Relaxed crystal structures

ScZrN (P-6m2), relaxed in r2SCAN:
{"group": "P-6m2", "cell": {"a": 3.188, "c": 10.854}, "sites": [["Sc", "2g", 0, 0, 0.2371], ["Zr", "1c", "1/3", "2/3", 0], ["Zr", "1d", "1/3", "2/3", 0.5], ["N", "2i", "2/3", "1/3", 0.1308]]}

ScPdGa (Pnma), relaxed in r2SCAN:
{"group": "Pnma", "cell": {"a": 6.279, "b": 4.373, "c": 7.534}, "sites": [["Sc", "4c", -0.0088, 0.25, 0.2172], ["Pd", "4c", 0.23, 0.25, 0.5877], ["Ga", "4c", 0.299, 0.25, 0.9189]]}

ScCoRu (Imma), relaxed in r2SCAN:
{"group": "Imma", "cell": {"a": 5.078, "b": 5.096, "c": 6.979}, "sites": [["Sc", "4e", 0, 0.25, 0.6285], ["Co", "4c", 0.25, 0.25, 0.25], ["Ru", "4a", 0, 0, 0]]}

ScCoRu (Imma), relaxed in PBEsol:
{"group": "Imma", "cell": {"a": 4.92, "b": 4.988, "c": 7.039}, "sites": [["Sc", "4e", 0, 0.25, 0.6252], ["Co", "4c", 0.25, 0.25, 0.25], ["Ru", "4a", 0, 0, 0]]}

ScCrMn (Amm2), relaxed in r2SCAN:
{"group": "Amm2", "cell": {"a": 8.544, "b": 5.302, "c": 9.301}, "sites": [["Sc", "4c", 0.1845, 0, 0], ["Sc", "4c", 0.3106, 0, 0.3263], ["Cr", "4c", 0.2525, 0, 0.6609], ["Cr", "4d", 0, 0.2348, 0.2511], ["Mn", "2a", 0, 0, 0.4985], ["Mn", "2b", 0.5, 0, 0.8269], ["Mn", "4e", 0.5, 0.2401, 0.0738]]}

ScCrMn (Amm2), relaxed in PBEsol:
{"group": "Amm2", "cell": {"a": 7.923, "b": 4.921, "c": 8.511}, "sites": [["Sc", "4c", 0.1914, 0, 0], ["Sc", "4c", 0.3156, 0, 0.3338], ["Cr", "4c", 0.2572, 0, 0.6656], ["Cr", "4d", 0, 0.2476, 0.2523], ["Mn", "2a", 0, 0, 0.4962], ["Mn", "2b", 0.5, 0, 0.839], ["Mn", "4e", 0.5, 0.2438, 0.0815]]}

ScZrSn (P4/nmm), relaxed in r2SCAN:
{"group": "P4/nmm", "origin": 2, "cell": {"a": 4.254, "c": 7.888}, "sites": [["Sc", "2c", 0.25, 0.25, 0.336], ["Zr", "2a", 0.75, 0.25, 0], ["Sn", "2c", 0.25, 0.25, 0.7175]]}

ScZrSn (P63/mmc), relaxed in r2SCAN:
{"group": "P6_3/mmc", "cell": {"a": 5.036, "c": 6.025}, "sites": [["Zr", "2a", 0, 0, 0], ["Sc", "2d", "1/3", "2/3", 0.75], ["Sn", "2c", "1/3", "2/3", 0.25]]}

ScMoSi (P4/nmm), relaxed in r2SCAN:
{"group": "P4/nmm", "origin": 2, "cell": {"a": 3.776, "c": 7.256}, "sites": [["Sc", "2c", 0.25, 0.25, 0.3571], ["Mo", "2a", 0.75, 0.25, 0], ["Si", "2c", 0.25, 0.25, 0.7476]]}
